Relaxed point defects in AgPtPS2 (Cmc21)

Each is one defect in a periodic cell, named by the atoms that it adds and removes. Nearby atoms may have rearranged, and its site needn't be the most stable one. Unless it was free, the lattice is the bulk crystal's, which may come from another functional.

S in place of one Pt atom (Ag12P12Pt11S25, charge -2), loosely relaxed in r2SCAN:
60
Lattice="11.0607 0 0 0 0 -11.5105 5.5303 8.6604 -5.7553" pbc="T T T"
Ag 12.901 8.149 -14.528
Ag 5.368 8.047 -14.389
Ag 9.226 7.941 -14.218
S 11.18 6.363 -13.686
S 7.292 6.32 -13.611
S 14.698 6.293 -13.641
P 9.15 3.943 -11.972
P 12.972 3.943 -11.997
P 5.533 4.004 -11.999
Ag 7.344 0.584 -11.528
Ag 11.064 0.601 -11.452
Ag 3.811 0.588 -11.367
Pt 3.702 5.385 -11.39
Pt 7.372 5.378 -11.386
S 11.038 5.043 -11.215
S 9.119 7.007 -10.956
S 5.532 6.918 -10.878
S 12.998 6.982 -10.892
S 1.889 2.297 -10.721
S 5.589 2.337 -10.723
S 9.199 2.288 -10.697
P 3.689 4.648 -9.137
P 7.349 4.652 -9.114
P 11.025 4.59 -9.014
Ag 8.989 8.192 -8.843
Ag 5.553 8.121 -8.673
Ag 13.008 8.066 -8.663
Pt 9.158 3.242 -8.469
Pt 5.525 3.263 -8.495
Pt 12.902 3.267 -8.493
S 3.677 1.722 -8.009
S 11.009 1.689 -7.953
S 7.349 1.712 -7.883
S 7.366 6.323 -7.853
S 14.782 6.324 -7.862
S 10.995 6.366 -7.944
P 12.902 4.032 -6.265
P 5.537 3.993 -6.242
P 9.222 4.041 -6.246
Ag 11.092 0.608 -5.701
Ag 3.591 0.705 -5.717
Pt 3.704 5.366 -5.666
Pt 11.073 5.414 -5.697
Ag 7.641 0.646 -5.584
Pt 7.372 5.386 -5.648
S 12.928 6.909 -5.174
S 5.536 6.904 -5.119
S 9.227 6.904 -5.092
S 5.559 2.326 -4.984
S 1.811 2.395 -4.99
S 9.284 2.417 -4.966
P 3.682 4.64 -3.375
P 7.363 4.653 -3.37
P 11.084 4.733 -3.375
Pt 5.525 3.263 -2.759
Pt 12.906 3.272 -2.757
Pt 9.232 3.322 -2.747
S 7.386 1.753 -2.221
S 11.048 1.776 -2.191
S 3.683 1.729 -2.145

S in place of one Pt atom (Ag12P12Pt11S25, charge +1, atomic moments summing to 0.8 μB), relaxed in r2SCAN:
60
Lattice="11.0607 0 0 0 0 -11.5105 5.5303 8.6604 -5.7553" pbc="T T T"
Ag 9.199 8.1 -14.471
Ag 12.802 8.086 -14.424
Ag 5.496 8.021 -14.304
S 11.033 6.36 -13.687
S 7.379 6.339 -13.618
S 14.681 6.346 -13.604
P 5.53 4.025 -12.008
P 9.164 3.96 -12.001
P 12.962 3.973 -11.987
Ag 3.763 0.607 -11.474
Ag 7.337 0.596 -11.484
Ag 11.114 0.594 -11.448
Pt 3.673 5.405 -11.387
Pt 7.398 5.391 -11.403
S 11.062 5.262 -11.265
S 5.547 6.902 -10.93
S 9.175 6.957 -10.85
S 1.88 2.344 -10.719
S 9.244 2.332 -10.729
S 5.559 2.365 -10.735
S 12.997 6.987 -10.741
P 3.691 4.649 -9.113
P 7.347 4.649 -9.123
P 11.047 4.616 -9.027
Ag 5.524 8.138 -8.764
Ag 8.991 8.104 -8.635
Pt 5.515 3.262 -8.497
Pt 9.19 3.268 -8.494
Pt 12.904 3.27 -8.485
Ag 13.026 8.057 -8.451
S 7.36 1.74 -7.962
S 11.045 1.726 -7.965
S 3.663 1.745 -7.926
S 7.302 6.319 -7.861
S 11.008 6.343 -7.899
S 14.8 6.314 -7.844
P 5.54 4.003 -6.235
P 9.216 4.026 -6.246
P 12.919 4.031 -6.236
Ag 7.509 0.586 -5.741
Ag 11.069 0.675 -5.659
Pt 7.375 5.392 -5.657
Pt 11.074 5.388 -5.678
Ag 3.704 0.655 -5.638
Pt 3.709 5.387 -5.647
S 9.231 6.905 -5.165
S 5.552 6.907 -5.087
S 12.924 6.899 -5.141
S 5.59 2.346 -4.973
S 1.859 2.382 -4.95
S 9.214 2.374 -4.96
P 3.676 4.672 -3.365
P 7.368 4.671 -3.379
P 11.054 4.713 -3.378
Pt 5.519 3.291 -2.756
Pt 9.227 3.299 -2.766
Pt 12.884 3.303 -2.743
S 3.672 1.767 -2.2
S 7.373 1.786 -2.211
S 11.049 1.753 -2.194

S in place of one Pt atom (Ag12P12Pt11S25, charge -1, atomic moments summing to 0.8 μB), loosely relaxed in r2SCAN:
60
Lattice="11.0607 0 0 0 0 -11.5105 5.5303 8.6604 -5.7553" pbc="T T T"
Ag 12.9 8.153 -14.539
Ag 5.392 8.05 -14.378
Ag 9.211 7.949 -14.233
S 11.168 6.366 -13.695
S 7.296 6.317 -13.61
S 14.695 6.306 -13.627
P 12.958 3.949 -11.993
P 5.528 3.997 -12.002
P 9.155 3.952 -11.979
Ag 7.369 0.584 -11.524
Ag 11.073 0.587 -11.468
Ag 3.807 0.587 -11.386
Pt 3.69 5.38 -11.392
Pt 7.369 5.375 -11.391
S 11.041 5.159 -11.24
S 5.532 6.891 -10.872
S 9.114 6.991 -10.924
S 13.008 6.989 -10.874
S 1.875 2.306 -10.726
S 5.588 2.332 -10.729
S 9.231 2.304 -10.707
P 3.685 4.639 -9.129
P 7.348 4.644 -9.116
P 11.028 4.602 -9.03
Ag 8.995 8.185 -8.807
Ag 5.545 8.1 -8.659
Ag 12.982 8.069 -8.638
Pt 9.172 3.248 -8.477
Pt 5.521 3.253 -8.5
Pt 12.894 3.259 -8.499
S 3.667 1.722 -8.004
S 7.357 1.721 -7.897
S 11.023 1.703 -7.942
S 7.361 6.319 -7.857
S 14.763 6.312 -7.861
S 10.994 6.356 -7.931
P 12.906 4.027 -6.26
P 5.534 3.989 -6.245
P 9.223 4.037 -6.247
Ag 11.104 0.592 -5.687
Ag 3.631 0.688 -5.721
Pt 3.706 5.369 -5.661
Pt 7.372 5.38 -5.658
Pt 11.07 5.405 -5.692
Ag 7.621 0.653 -5.596
S 12.931 6.899 -5.176
S 5.542 6.898 -5.112
S 9.222 6.9 -5.1
S 5.565 2.327 -4.983
S 1.832 2.388 -4.978
S 9.285 2.409 -4.961
P 3.677 4.644 -3.373
P 7.359 4.655 -3.376
P 11.078 4.727 -3.375
Pt 5.52 3.264 -2.759
Pt 9.23 3.319 -2.754
Pt 12.892 3.276 -2.755
S 3.675 1.741 -2.151
S 7.385 1.766 -2.218
S 11.042 1.765 -2.203

S in place of one P atom (Ag26P25Pt26S53, charge +1), relaxed in r2SCAN:
130
Lattice="9.2172 -8.6604 -5.7553 9.2172 8.6604 -5.7553 5.5303 -8.6604 11.5105" pbc="T T T"
Ag 14.757 -0.586 -8.598
S 14.775 1.776 -7.97
S 12.917 -2.343 -7.863
S 16.593 -2.35 -7.857
P 11.073 -4.639 -6.27
P 14.751 -4.648 -6.253
P 18.433 -4.647 -6.252
P 12.897 4.021 -6.248
Ag 9.226 -8.068 -5.736
Pt 9.219 -3.249 -5.698
Ag 11.082 0.619 -5.712
Ag 14.747 0.61 -5.695
Pt 12.912 -3.267 -5.648
Pt 16.591 -3.274 -5.64
Pt 11.059 5.392 -5.641
S 18.436 -1.755 -5.092
S 11.064 -1.736 -5.124
S 14.75 -1.743 -5.102
S 9.217 6.912 -5.1
S 11.045 -6.294 -4.996
S 14.746 -6.312 -4.984
S 9.22 2.352 -4.984
S 12.909 2.356 -4.984
P 5.512 -4.007 -3.375
S 9.217 -3.978 -3.35
P 12.921 -4.008 -3.378
P 16.596 -4.017 -3.371
P 20.271 -4.018 -3.376
P 7.376 4.65 -3.373
P 11.056 4.65 -3.372
Ag 7.319 -0.584 -2.877
Ag 11.076 -0.586 -2.869
Ag 9.201 -9.265 -2.845
Ag 12.865 -9.253 -2.831
Pt 7.348 -5.395 -2.756
Pt 11.083 -5.397 -2.758
Pt 14.75 -5.389 -2.766
Pt 18.432 -5.395 -2.764
Ag 14.729 -0.604 -2.835
Pt 5.532 3.276 -2.766
Pt 9.217 3.271 -2.767
Pt 12.902 3.278 -2.765
S 9.215 -6.922 -2.214
S 12.874 -6.886 -2.22
S 16.585 -6.918 -2.22
S 20.279 -6.917 -2.228
S 3.69 1.75 -2.228
S 7.372 1.75 -2.215
S 11.062 1.75 -2.216
S 14.745 1.751 -2.221
S 11.051 -11.01 -2.1
S 12.889 -2.353 -2.106
S 16.585 -2.353 -2.103
S 5.539 -2.349 -2.104
S 9.214 -2.34 -2.095
P 7.359 -4.657 -0.478
P 11.073 -4.66 -0.48
P 14.754 -4.646 -0.495
P 18.434 -4.649 -0.497
Ag 9.222 -8.068 0.038
Ag 16.609 -8.052 0.044
Ag 20.298 -8.053 0.032
Ag 3.681 0.607 0.03
Ag 7.386 0.603 0.045
Ag 11.069 0.603 0.045
Ag 14.751 0.602 0.037
Pt 11.061 -11.937 0.113
Pt 14.746 -11.929 0.114
Ag 12.907 -8.047 0.057
Pt 5.526 -3.273 0.117
Pt 9.217 -3.285 0.108
Pt 12.907 -3.28 0.115
Pt 16.594 -3.274 0.115
S 11.059 -1.756 0.647
S 14.748 -1.751 0.649
S 12.905 -10.403 0.654
S 16.592 -10.405 0.655
S 20.28 -10.403 0.655
S 7.379 -1.753 0.651
S 3.688 -1.741 0.66
S 7.379 -6.317 0.781
S 11.057 -6.319 0.781
S 14.757 -6.312 0.769
S 18.448 -6.311 0.774
S 12.91 2.348 0.767
S 9.221 2.351 0.772
P 14.749 -12.689 2.375
P 18.442 -12.669 2.377
P 5.526 -4.007 2.386
P 9.215 -4.01 2.388
P 12.909 -4.011 2.386
P 16.587 -4.013 2.385
Ag 9.196 -9.256 2.915
Ag 12.858 -9.253 2.9
Ag 16.611 -9.259 2.902
Ag 7.359 -0.605 2.911
Ag 11.049 -0.605 2.905
Ag 14.737 -0.607 2.906
Pt 12.898 -14.05 2.983
Pt 16.598 -14.048 2.983
Pt 7.37 -5.384 2.993
Pt 11.06 -5.382 2.992
Pt 14.747 -5.392 2.991
Pt 18.43 -5.387 2.992
S 9.216 -6.906 3.541
S 12.902 -6.909 3.536
S 16.594 -6.914 3.536
S 11.051 -11.014 3.647
S 9.216 -2.342 3.649
S 12.904 -2.345 3.648
S 14.747 -11.01 3.653
S 5.52 -2.341 3.654
S 16.594 -2.349 3.65
P 12.896 -13.302 5.241
P 3.687 -4.647 5.258
P 7.372 -4.642 5.258
P 11.062 -4.641 5.259
P 14.746 -4.644 5.26
Ag 9.223 -8.059 5.798
Ag 12.889 -8.038 5.796
Pt 11.059 -11.931 5.864
Pt 9.218 -3.27 5.866
Pt 12.904 -3.269 5.867
S 9.22 -10.41 6.411
S 12.906 -10.396 6.384
S 12.929 -14.955 6.518
S 7.377 -6.308 6.521
S 11.057 -6.303 6.527
Ag 9.205 -9.261 8.667
S 5.533 -6.915 9.279
